Relaxed crystal structures

Ag2SeCl6 (R-3), relaxed in rev-vdW-DF2:
{"group": "R-3", "cell": {"a": 6.626, "c": 16.77}, "sites": [["Ag", "6c", 0, 0, 0.2881], ["Se", "3a", 0, 0, 0], ["Cl", "18f", 0.0392, 0.3206, 0.0836]]}

CsAgCl2 (Cmcm), relaxed in rev-vdW-DF2:
{"group": "Cmcm", "cell": {"a": 4.352, "b": 19.2, "c": 5.622}, "sites": [["Cs", "4c", 0, 0.0846, 0.25], ["Ag", "4c", 0, 0.3016, 0.25], ["Cl", "4c", 0, 0.7245, 0.25], ["Cl", "4c", 0, 0.4329, 0.25]]}

KAgSe (P4/nmm), relaxed in rev-vdW-DF2:
{"group": "P4/nmm", "origin": 2, "cell": {"a": 4.486, "c": 7.663}, "sites": [["Ag", "2a", 0.75, 0.25, 0], ["Se", "2c", 0.25, 0.25, 0.2201], ["K", "2c", 0.25, 0.25, 0.661]]}

K5Ag2Se2Cl3 (I4/mmm), relaxed in rev-vdW-DF2:
{"group": "I4/mmm", "cell": {"a": 4.452, "c": 34.624}, "sites": [["Ag", "4d", 0, 0.5, 0.25], ["Se", "4e", 0, 0, 0.2002], ["K", "4e", 0, 0, 0.3237], ["K", "4e", 0, 0, 0.0922], ["K", "2b", 0, 0, 0.5], ["Cl", "4e", 0, 0, 0.4113], ["Cl", "2a", 0, 0, 0]]}

CsAgCl2 (P4/nmm), relaxed in rev-vdW-DF2:
{"group": "P4/nmm", "origin": 2, "cell": {"a": 5.013, "c": 9.817}, "sites": [["Cl", "2a", 0.75, 0.25, 0], ["Ag", "2c", 0.25, 0.25, 0.104], ["Cl", "2c", 0.25, 0.25, 0.3593], ["Cs", "2c", 0.25, 0.25, 0.7068]]}

K5Ag2Se2Cl3 (P-3m1), relaxed in rev-vdW-DF2:
{"group": "P-3m1", "cell": {"a": 4.516, "c": 19.768}, "sites": [["K", "1a", 0, 0, 0], ["Se", "2d", "1/3", "2/3", 0.1158], ["Ag", "2d", "2/3", "1/3", 0.1152], ["K", "2c", 0, 0, 0.2322], ["Cl", "2d", "2/3", "1/3", 0.3213], ["K", "2d", "1/3", "2/3", 0.4107], ["Cl", "1b", 0, 0, 0.5]]}

K5Ag2Se2Cl3 (R-3m), relaxed in rev-vdW-DF2:
{"group": "R-3m", "cell": {"a": 4.515, "c": 59.424}, "sites": [["Cl", "3a", 0, 0, 0], ["K", "6c", 0, 0, 0.3037], ["Se", "6c", 0, 0, 0.4018], ["Ag", "6c", 0, 0, 0.0684], ["K", "6c", 0, 0, 0.2261], ["Cl", "6c", 0, 0, 0.1369], ["K", "3b", 0, 0, 0.5]]}
